Relaxed surfaces of SrInNb2O6 (Fm-3m)

Miller indices refer to the conventional cell with roughly a = 8.0 Å. A slab's termination, or an adsorbate's site, needn't be the most stable one. Unless it was free, the lattice is the bulk crystal's, which may come from another functional.

A (211) slab (7 In, 14 Nb, 42 O and 7 Sr atoms), relaxed in r2SCAN:
70
Lattice="5.7113 0 0 0 13.9898 0 0 0 26.941" pbc="T T F"
In 4.812 2.785 7.261
O 5.448 5.032 7.349
O 5.57 11.897 7.398
Sr 5.61 9.703 8.523
O 2.258 9.143 8.561
O 3.095 2.726 8.786
Nb 0.022 13.061 8.751
Nb 5.692 5.961 8.866
O 1.547 0.148 8.995
O 4.483 7.394 9.011
O 1.738 6.523 9.237
O 4.319 0.156 9.346
Nb 2.805 1.361 10.035
O 5.364 4.619 10.14
Nb 2.787 8.263 10.067
O 0.125 11.834 10.209
In 2.84 11.891 10.156
Sr 2.784 4.596 10.461
O 4.177 9.442 10.822
O 1.339 2.354 10.925
O 1.362 9.229 11.075
O 4.187 2.22 11.196
O 2.635 13.859 11.662
O 2.921 6.98 11.778
Nb 5.652 10.471 11.846
Nb 5.624 3.443 11.854
Sr 5.625 0.083 11.965
In 5.62 7.044 11.954
O 1.324 4.705 12.62
O 4.23 11.695 12.588
O 4.211 4.616 12.744
O 1.381 11.542 12.729
Nb 2.776 12.804 13.438
O 0.018 2.332 13.471
In 2.796 2.332 13.471
Nb 2.776 5.849 13.503
Sr 2.781 9.327 13.471
O 5.478 9.327 13.471
O 4.211 0.047 14.197
O 1.381 7.111 14.212
O 1.324 13.948 14.321
O 4.23 6.958 14.353
Sr 5.625 4.58 14.976
In 5.62 11.609 14.987
Nb 5.624 1.22 15.087
Nb 5.652 8.182 15.095
O 2.921 11.674 15.163
O 2.635 4.794 15.279
O 4.187 2.443 15.745
O 1.362 9.424 15.866
O 1.339 2.309 16.016
O 4.177 9.211 16.119
Sr 2.784 0.067 16.48
O 0.125 6.82 16.732
O 5.364 0.044 16.801
In 2.84 6.762 16.785
Nb 2.805 3.303 16.906
Nb 2.787 10.39 16.875
O 4.319 4.507 17.595
O 1.738 12.13 17.704
O 1.547 4.515 17.946
O 4.483 11.259 17.93
Nb 5.692 12.692 18.075
O 3.095 1.937 18.155
Nb 0.022 5.592 18.19
Sr 5.61 8.95 18.418
O 2.258 9.51 18.38
O 5.57 6.756 19.543
O 5.448 13.621 19.592
In 4.812 1.879 19.68

A (211) slab (7 In, 14 Nb, 42 O and 7 Sr atoms), relaxed in r2SCAN with the first 30 atoms held:
70
Lattice="5.7113 0 0 0 13.9898 0 0 0 27.7654" pbc="T T F"
O 1.428 4.663 11.822
O 4.283 4.663 11.822
O 1.428 11.658 11.822
O 4.283 11.658 11.822
In 0 2.332 12.646
O 2.856 2.332 12.646
Nb 0 5.829 12.646
Sr 0 9.327 12.646
O 2.856 9.327 12.646
Nb 0 12.824 12.646
O 1.428 0 13.471
O 4.283 0 13.471
O 1.428 6.995 13.471
O 4.283 6.995 13.471
Nb 2.856 1.166 14.295
O 0 4.663 14.295
Sr 2.856 4.663 14.295
Nb 2.856 8.161 14.295
O 0 11.658 14.295
In 2.856 11.658 14.295
O 1.428 2.332 15.119
O 4.283 2.332 15.119
O 1.428 9.327 15.119
O 4.283 9.327 15.119
Sr 0 0 15.944
O 2.856 0 15.944
Nb 0 3.497 15.944
In 0 6.995 15.944
O 2.856 6.995 15.944
Nb 0 10.492 15.944
O 0 2.866 8.028
O 5.598 7.315 8.125
In 5.02 11.863 8.2
O 5.31 0.006 8.331
Sr 5.329 5.006 8.936
Nb 5.674 1.551 9.239
O 2.924 4.6 9.428
Nb 0.003 8.393 9.55
O 3.01 11.943 9.511
O 1.494 9.417 10.047
O 1.596 2.083 10.182
O 4.277 9.418 10.167
O 4.224 2.201 10.276
Nb 2.796 3.53 10.906
In 2.829 6.97 10.943
Nb 2.857 10.724 10.861
O 0.029 7.104 10.965
Sr 2.899 0.071 11.071
O 5.702 13.946 11.119
O 1.425 4.717 16.72
O 1.349 11.752 16.789
O 4.246 4.516 16.914
O 4.176 11.448 17.031
Sr 2.719 9.263 17.398
Nb 2.884 12.852 17.479
O 0.18 2.178 17.59
O 0.252 9.416 17.629
In 2.901 2.58 17.838
Nb 2.847 5.785 17.803
O 4.5 13.834 18.274
O 1.565 7.101 18.457
Nb 5.381 7.883 18.787
O 1.705 13.738 18.78
Nb 0.173 0.892 19.022
O 2.43 4.492 19.11
O 4.439 6.262 19.072
Sr 0.038 4.256 19.349
O 4.185 9.107 19.512
In 5.36 11.003 19.657
O 5.609 1.996 20.401

A (110) slab (4 In, 8 Nb, 24 O and 4 Sr atoms), relaxed in r2SCAN:
40
Lattice="5.7113 0 0 0 8.077 0 0 0 26.8227" pbc="T T F"
In 0 3.478 7.035
O 1.412 1.939 7.778
O 4.3 1.939 7.778
O 2.856 4.21 8.701
O 2.856 7.728 8.734
Nb 2.856 2.305 8.893
Sr 0 0.431 9.103
Nb 2.856 6.026 9.433
O 1.492 2.057 10.492
O 4.22 2.057 10.492
O 1.413 5.877 10.57
O 4.298 5.877 10.57
In 2.856 0.263 11.853
Nb 0 2.063 11.928
O 0 8.056 11.898
O 0 4.025 12.044
Nb 0 6.018 12.041
Sr 2.856 4.005 12.195
O 1.443 1.994 13.34
O 4.268 1.994 13.34
O 1.412 6.033 13.482
O 4.299 6.033 13.482
Sr 0 8.044 14.628
Nb 2.856 1.979 14.781
O 2.856 8.064 14.779
O 2.856 4.017 14.925
Nb 2.856 6.101 14.894
In 0 4.301 14.969
O 1.443 1.839 16.253
O 4.269 1.839 16.253
O 1.364 6.095 16.331
O 4.347 6.095 16.331
Nb 0 1.988 17.39
Sr 2.856 4.47 17.719
Nb 0 6.344 17.929
O 0 0.171 18.122
O 0 3.69 18.089
O 1.444 5.977 19.045
O 4.267 5.977 19.045
In 2.856 7.517 19.788

A (100) slab (3 In, 6 Nb, 18 O and 3 Sr atoms), relaxed in r2SCAN with the first 10 atoms held:
30
Lattice="5.7113 0 0 0 5.7113 0 0 0 25.4963" pbc="T T F"
In 0 0 11.739
O 2.856 0 11.739
O 0 2.856 11.739
Sr 2.856 2.856 11.739
Nb 2.856 0 13.758
O 1.428 1.428 13.758
O 4.283 1.428 13.758
Nb 0 2.856 13.758
O 1.428 4.283 13.758
O 4.283 4.283 13.758
In 3.157 3.157 7.207
O 5.403 3.123 7.805
O 3.123 5.403 7.805
Sr 5.671 5.671 7.955
O 1.414 1.414 9.545
O 4.277 1.393 9.7
Nb 5.677 2.848 9.683
O 1.393 4.277 9.7
Nb 2.848 5.677 9.683
O 4.238 4.238 9.944
Sr 0.003 0.003 15.838
O 2.853 0.002 15.816
O 0.002 2.853 15.816
In 2.856 2.856 15.861
Nb 2.858 0.002 17.714
Nb 0.002 2.858 17.714
O 1.401 1.401 17.823
O 4.309 1.403 17.829
O 1.403 4.309 17.829
O 4.313 4.313 17.82

A (331) slab (6 In, 12 Nb, 36 O and 6 Sr atoms), relaxed in r2SCAN with the first 25 atoms held:
60
Lattice="5.7113 0 0 2.8557 12.4475 0 0 0 26.0547" pbc="T T F"
Nb 5.711 6.551 10.943
Sr 2.856 4.586 11.406
O 5.711 4.586 11.406
O 4.283 10.81 11.406
O 7.139 10.81 11.406
Nb 5.711 2.621 11.869
In 2.856 0.655 12.332
O 5.711 0.655 12.332
O 4.283 6.879 12.332
O 7.139 6.879 12.332
Nb 2.856 11.137 12.796
O 1.428 2.948 13.259
O 4.283 2.948 13.259
O 2.856 9.172 13.259
Sr 5.711 9.172 13.259
Nb 2.856 7.206 13.722
O 2.856 5.241 14.185
In 5.711 5.241 14.185
O 4.283 11.465 14.185
O 7.139 11.465 14.185
Nb 2.856 3.276 14.649
O 2.856 1.31 15.112
Sr 5.711 1.31 15.112
O 4.283 7.534 15.112
O 7.139 7.534 15.112
O 3.374 6.872 7.024
In 5.749 3.133 7.084
O 1.405 1.605 7.906
O 4.319 1.656 7.894
Sr 5.382 8.202 7.923
Nb 2.82 5.873 8.413
O 2.8 3.988 8.48
O 6.98 10.089 8.693
O 4.252 10.262 8.744
Nb 2.864 2.021 8.981
Sr 5.696 0.033 9.233
O 6.868 6.32 9.219
O 2.901 0.091 9.633
O 4.153 6.098 9.679
Nb 5.68 10.656 9.92
In 2.754 8.916 10.102
O 5.639 8.442 10.454
O 1.448 2.389 10.571
O 4.228 2.419 10.575
Nb 5.699 11.809 15.518
O 5.7 9.832 15.942
O 1.461 3.551 16.108
O 4.115 3.665 16.209
Nb 5.72 8.081 16.582
Sr 2.852 6.305 16.858
O 4.278 12.148 16.934
O 7.109 12.135 16.966
Nb 5.698 4.024 17.152
O 5.768 5.886 17.155
O 5.667 1.964 17.704
O 4.276 8.104 17.813
O 7.172 8.158 17.795
Nb 5.698 0.091 18.02
In 2.891 9.581 18.412
In 5.992 2.66 19.869

A (311) slab (10 In, 20 Nb, 60 O and 10 Sr atoms), relaxed in r2SCAN with the first 32 atoms held:
100
Lattice="9.8923 0 0 3.2974 10.9364 0 0 0 27.5766" pbc="T T F"
Nb 1.649 2.486 11.962
Nb 3.297 7.954 11.962
O 2.473 0.746 12.571
O 7.419 0.746 12.571
O 3.297 3.48 12.571
In 8.244 3.48 12.571
O 4.122 6.214 12.571
O 9.068 6.214 12.571
O 4.946 8.948 12.571
In 9.892 8.948 12.571
Nb 4.946 4.474 13.179
Nb 6.595 9.942 13.179
Sr 0 0 13.788
O 4.946 0 13.788
O 0.824 2.734 13.788
O 5.771 2.734 13.788
Sr 1.649 5.468 13.788
O 6.595 5.468 13.788
O 2.473 8.202 13.788
O 7.419 8.202 13.788
Nb 6.595 0.994 14.397
Nb 8.244 6.462 14.397
In 3.297 1.988 15.006
O 8.244 1.988 15.006
O 4.122 4.723 15.006
O 9.068 4.723 15.006
In 4.946 7.457 15.006
O 9.892 7.457 15.006
O 5.771 10.191 15.006
O 10.717 10.191 15.006
Nb 9.892 2.983 15.615
Nb 11.541 8.451 15.615
In 7.114 1.206 7.503
O 1.879 1.029 7.638
O 2.442 3.568 7.716
O 7.697 3.349 7.977
In 2.89 5.536 8.024
In 4.08 10.276 8.029
Nb 3.274 1.994 8.487
Nb 5.172 7.439 8.588
O 6.704 8.54 8.706
O 9.015 0.579 8.83
O 4.995 2.965 8.834
Sr 10.023 3.122 8.842
O 5.931 5.741 8.939
O 4.279 0.308 8.963
O 10.819 5.81 8.975
Sr 11.418 8.364 9.289
Nb 6.632 3.915 9.421
Nb 8.18 9.527 9.652
O 9.961 10.314 9.915
O 9.034 7.728 10.038
O 4.149 7.707 10.138
O 2.55 2.193 10.168
O 8.294 4.919 10.154
O 7.241 2.145 10.274
Nb 8.306 0.546 10.713
Nb 9.898 5.911 10.688
O 9.876 1.513 11.344
O 10.732 4.223 11.328
O 7.437 9.706 11.321
O 12.387 9.72 11.267
Sr 4.971 1.638 11.396
O 5.801 4.222 11.354
Sr 6.628 6.75 11.433
O 11.527 6.993 11.382
Sr 6.461 3.873 16.032
Sr 8.231 9.527 16.016
O 5.938 1.229 16.341
O 0.843 1.264 16.288
O 2.419 6.736 16.348
O 7.417 6.739 16.304
O 1.561 4.031 16.358
O 3.264 9.493 16.388
Nb 4.926 10.485 16.945
Nb 3.342 4.921 16.959
O 3.536 0.277 17.28
O 4.097 3.154 17.416
O 8.782 3.387 17.389
O 10.537 8.804 17.375
In 8.128 0.59 17.482
O 5.012 5.883 17.498
In 10.249 5.849 17.636
O 5.577 8.588 17.824
Nb 6.616 6.964 17.972
Nb 4.802 1.475 18.214
O 2.492 5.262 18.609
Sr 3.133 7.848 18.601
O 1.23 0.071 18.718
O 8.132 8.056 18.711
Sr 1.513 2.641 18.837
O 6.454 2.596 18.83
O 9.115 10.803 18.972
Nb 7.967 3.687 19.06
O 7.252 5.457 19.103
Nb 9.726 9.016 19.062
O 3.611 1.573 19.633
O 11.104 8.458 20.079
O 9.297 3.204 20.154
In 6.127 10.41 20.217
